Relaxed structures from a DFT study of PH adsorbed on Al/Ir-terminated IrAl(110)

They can include metastable forms and reference structures, such as a clean host or a free molecule. Learned potentials proposed many of the starting structures, and made any amorphous part.

A slab (Al32HIr32P), relaxed in rev-vdW-DF2 with the first 32 atoms held:
66
Lattice="10.4141 0 0 -3.4714 9.8185 0 0 0 22.5" pbc="T T F"
Ir 0.868 1.227 6
Al 3.471 1.227 6
Ir 6.075 1.227 6
Al 8.678 1.227 6
Al 0 3.682 6
Ir 2.603 3.682 6
Al 5.207 3.682 6
Ir 7.81 3.682 6
Ir -0.868 6.136 6
Al 1.736 6.136 6
Ir 4.339 6.136 6
Al 6.943 6.136 6
Al -1.736 8.591 6
Ir 0.868 8.591 6
Al 3.471 8.591 6
Ir 6.075 8.591 6
Al 0 0 8.126
Ir 2.603 0 8.126
Al 5.207 0 8.126
Ir 7.81 0 8.126
Ir -0.868 2.455 8.126
Al 1.736 2.455 8.126
Ir 4.339 2.455 8.126
Al 6.943 2.455 8.126
Al -1.736 4.909 8.126
Ir 0.868 4.909 8.126
Al 3.471 4.909 8.126
Ir 6.075 4.909 8.126
Ir -2.603 7.364 8.126
Al 0 7.364 8.126
Ir 2.603 7.364 8.126
Al 5.207 7.364 8.126
Ir 0.854 1.242 10.214
Ir 6.08 1.223 10.197
Ir 2.585 3.69 10.214
Ir 7.818 3.664 10.211
Ir -0.849 6.136 10.21
Ir 4.33 6.139 10.198
Ir 0.873 8.588 10.196
Ir 6.069 8.598 10.198
Al 3.477 1.222 10.274
Al 8.676 1.223 10.275
Al -0.007 3.687 10.307
Al 5.205 3.682 10.256
Al 1.738 6.139 10.275
Al 6.938 6.138 10.278
Al -1.738 8.593 10.256
Al 3.47 8.591 10.273
Ir 7.804 0.011 12.28
Ir 4.36 2.475 12.264
Ir 6.027 4.905 12.272
Ir -2.619 7.407 12.273
Ir 2.59 7.362 12.281
Ir -0.883 9.788 12.264
Ir 9.521 2.522 12.385
Ir 0.792 4.911 12.385
Al -0.008 0.048 12.531
Al 5.187 0.011 12.501
Al 1.82 2.393 12.491
Al 6.937 2.465 12.55
Al 3.421 4.897 12.529
Al 8.579 4.978 12.46
Al 5.202 7.365 12.505
Al -0.014 7.364 12.551
P 0.287 3.48 14.238
H 1.493 2.625 14.454

A slab (Al32HIr32P), relaxed in rev-vdW-DF2 with the first 32 atoms held:
66
Lattice="10.4141 0 0 -3.4714 9.8185 0 0 0 22.5" pbc="T T F"
Ir 0.868 1.227 6
Al 3.471 1.227 6
Ir 6.075 1.227 6
Al 8.678 1.227 6
Al 0 3.682 6
Ir 2.603 3.682 6
Al 5.207 3.682 6
Ir 7.81 3.682 6
Ir -0.868 6.136 6
Al 1.736 6.136 6
Ir 4.339 6.136 6
Al 6.943 6.136 6
Al -1.736 8.591 6
Ir 0.868 8.591 6
Al 3.471 8.591 6
Ir 6.075 8.591 6
Al 0 0 8.126
Ir 2.603 0 8.126
Al 5.207 0 8.126
Ir 7.81 0 8.126
Ir -0.868 2.455 8.126
Al 1.736 2.455 8.126
Ir 4.339 2.455 8.126
Al 6.943 2.455 8.126
Al -1.736 4.909 8.126
Ir 0.868 4.909 8.126
Al 3.471 4.909 8.126
Ir 6.075 4.909 8.126
Ir -2.603 7.364 8.126
Al 0 7.364 8.126
Ir 2.603 7.364 8.126
Al 5.207 7.364 8.126
Ir 0.874 1.222 10.195
Ir 6.061 1.253 10.242
Al -0.004 3.686 10.247
Ir 2.605 3.667 10.203
Ir 7.782 3.686 10.242
Ir -0.877 6.141 10.197
Ir 4.354 6.14 10.203
Ir 0.861 8.598 10.197
Al 3.466 8.593 10.247
Ir 6.082 8.587 10.196
Al 3.464 1.22 10.259
Al 8.686 1.222 10.277
Al 5.197 3.689 10.302
Al 1.734 6.138 10.275
Al 6.948 6.146 10.259
Al -1.738 8.593 10.274
Ir 2.606 0.019 12.276
Ir -0.801 2.478 12.265
Ir 0.822 4.912 12.268
Ir 2.585 7.407 12.268
Ir 7.793 7.354 12.276
Ir 4.339 9.748 12.265
Ir 4.255 2.542 12.37
Ir 5.964 4.96 12.37
Al 5.201 0.037 12.5
Al 10.408 0.004 12.489
Al 8.641 4.902 12.5
Al 3.362 4.987 12.487
Al -0.01 7.371 12.5
Al 7.15 2.309 12.569
Al 1.734 2.48 12.581
Al 5.183 7.356 12.581
P 5.671 3.353 14.024
H 5.308 3.611 15.382
